Relaxed crystal structures

SrMg9Ga3 (C2/m), relaxed in r2SCAN:
{"group": "C2/m", "cell": {"a": 5.737, "b": 14.16, "c": 7.615, "beta": 111.68}, "sites": [["Sr", "2a", 0, 0, 0], ["Mg", "2c", 0, 0, 0.5], ["Mg", "8j", 0.1018, 0.3887, 0.2141], ["Mg", "8j", 0.1721, 0.1786, 0.3472], ["Ga", "2d", 0, 0.5, 0.5], ["Ga", "4e", 0.25, 0.25, 0]]}

Mg6AgGa3 (P21/m), relaxed in r2SCAN:
{"group": "P2_1/m", "cell": {"a": 7.998, "b": 4.852, "c": 10.585, "beta": 111.78}, "sites": [["Mg", "2e", 0.0304, 0.25, 0.4259], ["Mg", "2e", 0.2457, 0.25, 0.0108], ["Mg", "2e", 0.3491, 0.25, 0.3374], ["Mg", "2e", 0.412, 0.25, 0.6363], ["Mg", "2e", 0.6509, 0.25, 0.2061], ["Mg", "2e", 0.8336, 0.25, 0.8336], ["Ag", "2e", 0.5436, 0.25, 0.9225], ["Ga", "2e", 0.1062, 0.25, 0.7229], ["Ga", "2e", 0.728, 0.25, 0.5262], ["Ga", "2e", 0.9598, 0.25, 0.1328]]}

Mg6AgGa3 (P-1), no spin, relaxed in r2SCAN:
{"group": "P-1", "cell": {"a": 7.999, "b": 4.909, "c": 10.524, "alpha": 85.22, "beta": 111.86, "gamma": 93.6}, "sites": [["Mg", "2i", 0.0318, 0.274, 0.4211], ["Mg", "2i", 0.2482, 0.2748, 0.0078], ["Mg", "2i", 0.3482, 0.2251, 0.3286], ["Mg", "2i", 0.4168, 0.2558, 0.6301], ["Mg", "2i", 0.6509, 0.2837, 0.2046], ["Mg", "2i", 0.8425, 0.2758, 0.8273], ["Ag", "2i", 0.5508, 0.2191, 0.9169], ["Ga", "2i", 0.1172, 0.207, 0.7184], ["Ga", "2i", 0.7283, 0.2425, 0.5234], ["Ga", "2i", 0.9558, 0.2137, 0.1253]]}

YMg4Ga2 (Cmmm), relaxed in r2SCAN:
{"group": "Cmmm", "cell": {"a": 4.315, "b": 16.396, "c": 4.271}, "sites": [["Y", "2a", 0, 0, 0], ["Mg", "4i", 0, 0.3218, 0], ["Mg", "4j", 0, 0.1758, 0.5], ["Ga", "4j", 0, 0.4268, 0.5]]}

YMg4Ga2 (P42/mnm), relaxed in r2SCAN:
{"group": "P4_2/mnm", "cell": {"a": 8.351, "c": 4.316}, "sites": [["Y", "2b", 0, 0, 0.5], ["Mg", "8i", 0.097, 0.3378, 0], ["Ga", "4g", 0.1982, 0.8018, 0]]}

Mg5GaSn (P4/mmm), relaxed in r2SCAN:
{"group": "P4/mmm", "cell": {"a": 4.644, "c": 7.151}, "sites": [["Mg", "1a", 0, 0, 0], ["Mg", "4i", 0, 0.5, 0.2882], ["Ga", "1b", 0, 0, 0.5], ["Sn", "1c", 0.5, 0.5, 0]]}

Mg5GaSn (C2/m), relaxed in r2SCAN:
{"group": "I2/m", "cell": {"a": 7.145, "b": 6.078, "c": 13.892, "beta": 90.71}, "sites": [["Mg", "4g", 0, 0.2421, 0], ["Mg", "8j", 0.0294, 0.251, 0.2316], ["Mg", "4i", 0.6507, 0, 0.0856], ["Mg", "4i", 0.8354, 0, 0.5838], ["Ga", "4i", 0.2665, 0, 0.117], ["Sn", "4i", 0.2357, 0, 0.6288]]}

Mg10Zn3Ga3 (P-62m), relaxed in r2SCAN:
{"group": "P-62m", "cell": {"a": 7.994, "c": 5.662}, "sites": [["Mg", "3f", 0.2454, 0, 0], ["Mg", "3g", 0.7467, 0, 0.5], ["Mg", "4h", "1/3", "2/3", 0.2502], ["Zn", "3f", 0.6, 0, 0], ["Ga", "3g", 0.3928, 0, 0.5]]}

Mg7Ga (P-6m2), relaxed in r2SCAN:
{"group": "P-6m2", "cell": {"a": 3.186, "c": 19.79}, "sites": [["Ga", "1a", 0, 0, 0], ["Mg", "2h", "1/3", "2/3", 0.111], ["Mg", "2g", 0, 0, 0.2407], ["Mg", "2h", "1/3", "2/3", 0.3706], ["Mg", "1b", 0, 0, 0.5]]}
